Relaxed surfaces of K3NaSe2O8 (C2/c)

Miller indices refer to the conventional cell with roughly a = 10.2 Å, b = 5.9 Å, c = 15.0 Å, beta = 90.0°. A slab's termination, or an adsorbate's site, needn't be the most stable one. Unless it was free, the lattice is the bulk crystal's, which may come from another functional.

A (001) slab (12 K, 4 Na, 32 O and 8 Se atoms), relaxed in r2SCAN with the first 26 atoms held:
56
Lattice="5.8377 0 0 -0.042 10.1354 0 0 0 30.5605" pbc="T T F"
O 4.181 1.103 12.791
K 5.789 3.499 12.836
O 1.241 6.171 12.791
K 2.849 8.567 12.836
O 1.518 1.104 12.93
O 4.416 6.172 12.93
O 2.873 3.394 13.264
O 5.771 8.461 13.264
Se 2.885 1.773 13.575
Se 5.783 6.841 13.575
O 2.995 1.442 15.168
O 0.055 6.51 15.168
K 5.681 0.249 15.28
K 2.741 5.317 15.28
O 0.141 3.173 15.392
O 3.039 8.241 15.392
Se 5.746 3.433 16.985
Se 2.806 8.501 16.985
O 4.345 4.247 17.296
O 1.405 9.315 17.296
O 1.168 4.287 17.631
O 4.066 9.355 17.631
K 2.806 1.769 17.725
K 5.704 6.837 17.725
O 5.684 1.975 17.769
O 2.744 7.043 17.769
O 5.706 3.987 7.917
O 2.862 8.157 7.907
K 2.966 5.134 7.988
Se -0.006 3.436 9.455
Se 2.885 8.285 9.525
O 5.784 1.803 9.633
K 2.927 1.502 10.129
O 1.427 3.979 10.095
O 2.895 6.738 10.13
O 4.213 9.06 10.128
O 1.574 9.064 10.166
O 4.575 4.086 10.322
K 5.808 6.758 10.301
Na 5.825 0.042 11.409
Na 2.885 5.039 11.625
Na 0.021 0.014 18.971
Na 2.901 5.048 19.107
O 1.908 0.601 20.221
O 0.222 8.217 20.19
O 4.694 5.931 20.324
K 3.061 8.247 20.281
O 3.018 3.022 20.367
K 0.086 3.414 20.436
O 1.47 5.929 20.822
O 4.499 0.858 20.891
Se 0.082 6.788 21.032
Se 2.99 1.529 21.067
O 2.52 1.535 22.628
O 5.609 7.19 22.58
K 0.327 9.89 22.582
